Relaxed structures: Pnma Co2Si(100) on P63/mmc Lu(0001)

5 cells of Co2Si(100) on 12 of Lu(0001), with [001] along [11-20]; the film is strained by +0.2% and −0.6% in the plane and +0.4% along its normal. The learned potential PET-MAD placed the film on the substrate, for up to three pairs of terminations. DFT then relaxed up to 6 Å on each side of the interface, with the rest of the substrate held and the rest of the film rigid, and the same atoms of each slab alone.

The interface (100 Co, 60 Lu and 50 Si atoms), relaxed in r2SCAN+rVV10:
210
Lattice="-6.9997 0 0 0 -18.1857 0 0 0 38.4" pbc="T T F"
Lu -5.253 -17.186 7.392
Lu -1.753 -17.186 7.392
Lu -3.503 -14.155 7.392
Lu -0.003 -14.155 7.392
Lu -5.253 -11.124 7.392
Lu -1.753 -11.124 7.392
Lu -3.503 -8.093 7.392
Lu -0.003 -8.093 7.392
Lu -5.253 -5.062 7.392
Lu -1.753 -5.062 7.392
Lu -3.503 -2.031 7.392
Lu -0.003 -2.031 7.392
Lu -3.502 -16.165 10.018
Lu -0.003 -16.165 10.018
Lu -5.252 -13.134 10.018
Lu -1.752 -13.134 10.018
Lu -3.502 -10.103 10.018
Lu -0.003 -10.103 10.018
Lu -5.252 -7.072 10.018
Lu -1.752 -7.072 10.018
Lu -3.502 -4.041 10.018
Lu -0.003 -4.041 10.018
Lu -5.252 -1.01 10.018
Lu -1.752 -1.01 10.018
Lu -5.25 -17.175 12.732
Lu -1.75 -17.175 12.732
Lu -3.5 -14.144 12.732
Lu 0 -14.144 12.732
Lu -5.25 -11.114 12.732
Lu -1.75 -11.114 12.732
Lu -3.5 -8.082 12.732
Lu 0 -8.082 12.732
Lu -5.25 -5.052 12.732
Lu -1.75 -5.052 12.732
Lu -3.5 -2.021 12.732
Lu 0 -2.021 12.732
Lu -5.344 -13.191 15.175
Lu -5.313 -0.847 15.289
Lu -1.793 -13.073 15.384
Lu -5.169 -7.18 15.427
Lu -1.659 -7.039 15.433
Lu -3.527 -4.089 15.444
Lu -1.773 -0.964 15.411
Lu -3.526 -10.106 15.546
Lu -6.997 -3.989 15.529
Lu -3.515 -16.086 15.579
Lu -0.16 -16.069 15.567
Lu -0.046 -10.159 15.562
Lu -3.851 -12.776 17.873
Lu -3.827 -1.913 17.893
Lu -6.761 -12.789 18.108
Lu -6.77 -1.852 18.139
Lu -5.4 -5.417 18.342
Lu -5.417 -16.483 18.381
Lu -5.443 -9.178 18.386
Lu -1.931 -10.649 18.744
Lu -2.21 -7.368 18.738
Lu -1.924 -4.09 18.701
Lu -1.988 -17.952 18.757
Lu -1.954 -14.83 18.782
Co -4.376 -14.547 19.935
Co -4.376 -11.037 19.92
Co -4.378 -3.612 19.934
Co -4.399 -0.124 19.97
Co -4.475 -7.324 20.071
Si -6.601 -14.618 20.235
Si -6.624 -10.964 20.232
Si -6.724 -7.31 20.173
Si -6.634 -3.699 20.224
Si -6.635 -0.043 20.261
Si -3.21 -12.788 20.618
Co -0.916 -12.792 20.639
Si -3.203 -1.868 20.621
Co -0.927 -1.872 20.637
Si -3.383 -16.422 20.677
Co -0.934 -16.416 20.681
Si -3.366 -9.164 20.666
Co -0.948 -9.128 20.661
Si -3.364 -5.494 20.659
Co -0.96 -5.52 20.673
Co -5.566 -12.781 21.315
Co -5.614 -9.166 21.348
Co -5.615 -5.488 21.348
Co -5.58 -1.885 21.328
Co -5.593 -16.422 21.357
Co -2.47 -14.613 21.702
Co -2.468 -10.962 21.69
Co -2.487 -7.329 21.691
Co -2.474 -3.696 21.691
Co -2.47 -0.041 21.704
Co -0.065 -14.596 22.422
Co -0.072 -10.97 22.422
Co -0.069 -7.328 22.413
Co -0.077 -3.69 22.419
Co -0.073 -0.059 22.438
Si -4.747 -14.598 22.469
Si -4.747 -10.967 22.467
Si -4.772 -7.328 22.499
Si -4.748 -3.69 22.474
Si -4.753 -0.06 22.472
Si -1.279 -12.785 22.949
Si -1.282 -16.417 22.969
Si -1.282 -9.143 22.952
Si -1.283 -5.515 22.962
Si -1.282 -1.873 22.953
Co -3.583 -16.421 23.093
Co -3.567 -12.784 23.081
Co -3.579 -9.148 23.088
Co -3.58 -5.511 23.087
Co -3.57 -1.87 23.08
Co -5.982 -12.781 23.744
Co -5.984 -1.877 23.746
Co -5.999 -16.42 23.763
Co -5.998 -9.149 23.759
Co -5.997 -5.506 23.758
Co -2.051 -14.598 24.128
Co -2.051 -10.966 24.123
Co -2.048 -7.329 24.126
Co -2.053 -3.69 24.122
Co -2.053 -0.056 24.128
Co -4.481 -10.968 24.75
Co -4.484 -14.604 24.752
Co -4.483 -7.33 24.761
Co -4.481 -3.692 24.752
Co -4.483 -0.056 24.751
Si -6.782 -14.597 24.899
Si -6.783 -10.966 24.899
Si -6.783 -7.326 24.899
Si -6.784 -3.687 24.899
Si -6.781 -0.056 24.903
Si -3.285 -16.424 25.376
Si -3.285 -12.787 25.376
Si -3.285 -9.15 25.376
Si -3.285 -5.513 25.376
Si -3.285 -1.876 25.376
Co -0.975 -16.418 25.506
Co -0.975 -12.781 25.506
Co -0.975 -9.144 25.506
Co -0.975 -5.507 25.506
Co -0.975 -1.87 25.506
Co -5.554 -16.42 26.152
Co -5.554 -12.783 26.152
Co -5.554 -9.146 26.152
Co -5.554 -5.509 26.152
Co -5.554 -1.872 26.152
Co -2.511 -14.604 26.506
Co -2.511 -10.967 26.506
Co -2.511 -7.33 26.506
Co -2.511 -3.693 26.506
Co -2.511 -0.056 26.506
Co -0.065 -14.602 27.153
Co -0.065 -10.965 27.153
Co -0.065 -7.328 27.153
Co -0.065 -3.691 27.153
Co -0.065 -0.053 27.153
Si -4.77 -14.602 27.311
Si -4.77 -10.964 27.311
Si -4.77 -7.327 27.311
Si -4.77 -3.69 27.311
Si -4.77 -0.053 27.311
Si -1.269 -16.421 27.729
Si -1.269 -12.784 27.729
Si -1.269 -9.147 27.729
Si -1.269 -5.51 27.729
Si -1.269 -1.872 27.729
Co -3.585 -16.42 27.945
Co -3.585 -12.783 27.945
Co -3.585 -9.146 27.945
Co -3.585 -5.509 27.945
Co -3.585 -1.871 27.945
Co -6.012 -16.422 28.57
Co -6.012 -12.785 28.57
Co -6.012 -9.148 28.57
Co -6.012 -5.511 28.57
Co -6.012 -1.874 28.57
Co -2.07 -14.602 28.849
Co -2.07 -10.965 28.849
Co -2.07 -7.328 28.849
Co -2.07 -3.691 28.849
Co -2.07 -0.053 28.849
Co -4.459 -14.603 29.569
Co -4.459 -10.966 29.569
Co -4.459 -7.328 29.569
Co -4.459 -3.691 29.569
Co -4.459 -0.054 29.569
Co -1.024 -16.422 30.057
Si -6.732 -14.603 30.079
Co -1.024 -12.785 30.057
Si -6.732 -10.966 30.079
Co -1.024 -9.147 30.057
Si -6.732 -7.328 30.079
Co -1.024 -5.51 30.057
Si -6.732 -3.691 30.079
Co -1.024 -1.873 30.057
Si -6.732 -0.054 30.079
Si -3.345 -16.42 30.309
Si -3.345 -12.783 30.309
Si -3.345 -9.146 30.309
Si -3.345 -5.509 30.309
Si -3.345 -1.872 30.309
Co -5.598 -16.423 30.854
Co -5.598 -12.786 30.854
Co -5.598 -9.148 30.854
Co -5.598 -5.511 30.854
Co -5.598 -1.874 30.854
Co -2.179 -14.602 31.091
Co -2.179 -10.965 31.091
Co -2.179 -7.328 31.091
Co -2.179 -3.691 31.091
Co -2.179 -0.054 31.091

The strained slab of Pnma Co2Si(100) alone (100 Co and 50 Si atoms), relaxed in r2SCAN+rVV10:
150
Lattice="-6.9997 0 0 0 -18.1857 0 0 0 24" pbc="T T F"
Co -4.517 -14.598 6.509
Co -4.517 -10.961 6.509
Co -4.517 -7.323 6.509
Co -4.517 -3.686 6.509
Co -4.517 -0.049 6.509
Si -6.746 -14.598 6.608
Si -6.746 -10.96 6.608
Si -6.746 -7.323 6.608
Si -6.746 -3.686 6.608
Si -6.746 -0.049 6.608
Si -3.336 -16.416 7.055
Si -3.336 -12.779 7.055
Si -3.336 -9.142 7.055
Si -3.336 -5.505 7.055
Si -3.336 -1.868 7.055
Co -0.989 -16.416 7.239
Co -0.989 -12.779 7.239
Co -0.989 -9.142 7.239
Co -0.989 -5.505 7.239
Co -0.989 -1.868 7.239
Co -5.661 -16.416 7.738
Co -5.661 -12.779 7.738
Co -5.661 -9.142 7.738
Co -5.661 -5.505 7.738
Co -5.661 -1.868 7.738
Co -2.453 -14.598 8.079
Co -2.453 -10.961 8.079
Co -2.453 -7.323 8.078
Co -2.453 -3.686 8.078
Co -2.453 -0.049 8.079
Si -4.74 -14.598 8.835
Co -0.079 -14.598 8.843
Si -4.74 -10.961 8.835
Co -0.079 -10.96 8.843
Si -4.74 -7.323 8.835
Co -0.079 -7.323 8.843
Si -4.74 -3.686 8.835
Co -0.079 -3.686 8.843
Si -4.74 -0.049 8.835
Co -0.079 -0.049 8.843
Si -1.279 -16.416 9.444
Si -1.279 -12.779 9.444
Si -1.279 -9.142 9.444
Si -1.279 -5.505 9.444
Si -1.279 -1.868 9.444
Co -3.583 -16.416 9.494
Co -3.583 -12.779 9.494
Co -3.583 -9.142 9.494
Co -3.583 -5.505 9.494
Co -3.583 -1.868 9.494
Co -5.996 -16.416 10.148
Co -5.996 -12.779 10.148
Co -5.996 -9.142 10.148
Co -5.996 -5.504 10.148
Co -5.996 -1.867 10.148
Co -2.084 -14.597 10.53
Co -2.084 -10.96 10.53
Co -2.084 -7.323 10.53
Co -2.084 -3.686 10.53
Co -2.084 -0.049 10.53
Co -4.501 -14.599 11.137
Co -4.501 -10.962 11.136
Co -4.501 -7.325 11.136
Co -4.501 -3.688 11.136
Co -4.501 -0.051 11.136
Si -6.796 -14.596 11.31
Si -6.796 -10.959 11.31
Si -6.796 -7.322 11.31
Si -6.796 -3.685 11.31
Si -6.796 -0.048 11.31
Si -3.303 -16.42 11.783
Si -3.303 -12.783 11.783
Si -3.303 -9.145 11.783
Si -3.303 -5.508 11.783
Si -3.303 -1.871 11.783
Co -0.993 -16.413 11.913
Co -0.993 -12.776 11.913
Co -0.993 -9.139 11.913
Co -0.993 -5.502 11.913
Co -0.993 -1.865 11.913
Co -5.571 -16.416 12.559
Co -5.571 -12.779 12.559
Co -5.571 -9.141 12.559
Co -5.571 -5.504 12.559
Co -5.571 -1.867 12.559
Co -2.528 -14.6 12.913
Co -2.528 -10.963 12.913
Co -2.528 -7.326 12.913
Co -2.528 -3.688 12.913
Co -2.528 -0.051 12.913
Co -0.082 -14.597 13.56
Co -0.082 -10.96 13.56
Co -0.082 -7.323 13.56
Co -0.082 -3.686 13.56
Co -0.082 -0.049 13.56
Si -4.787 -14.597 13.717
Si -4.787 -10.96 13.717
Si -4.787 -7.323 13.717
Si -4.787 -3.686 13.717
Si -4.787 -0.048 13.717
Si -1.286 -16.416 14.136
Si -1.286 -12.779 14.136
Si -1.286 -9.142 14.136
Si -1.286 -5.505 14.136
Si -1.286 -1.868 14.136
Co -3.602 -16.415 14.351
Co -3.602 -12.778 14.351
Co -3.602 -9.141 14.351
Co -3.602 -5.504 14.351
Co -3.602 -1.867 14.351
Co -6.029 -16.418 14.976
Co -6.029 -12.78 14.976
Co -6.029 -9.143 14.976
Co -6.029 -5.506 14.976
Co -6.029 -1.869 14.976
Co -2.087 -14.597 15.255
Co -2.087 -10.96 15.255
Co -2.087 -7.323 15.255
Co -2.087 -3.686 15.255
Co -2.087 -0.049 15.255
Co -4.476 -14.598 15.976
Co -4.476 -10.961 15.976
Co -4.476 -7.324 15.976
Co -4.476 -3.687 15.976
Co -4.476 -0.05 15.976
Co -1.041 -16.417 16.464
Si -6.749 -14.598 16.486
Co -1.041 -12.78 16.464
Si -6.749 -10.961 16.486
Co -1.041 -9.143 16.464
Si -6.749 -7.324 16.486
Co -1.041 -5.506 16.464
Si -6.749 -3.687 16.486
Co -1.041 -1.869 16.464
Si -6.749 -0.05 16.486
Si -3.362 -16.416 16.716
Si -3.362 -12.778 16.716
Si -3.362 -9.141 16.716
Si -3.362 -5.504 16.716
Si -3.362 -1.867 16.716
Co -5.615 -16.418 17.261
Co -5.615 -12.781 17.261
Co -5.615 -9.144 17.261
Co -5.615 -5.507 17.261
Co -5.615 -1.869 17.261
Co -2.197 -14.598 17.498
Co -2.197 -10.96 17.498
Co -2.197 -7.323 17.498
Co -2.197 -3.686 17.498
Co -2.197 -0.049 17.498
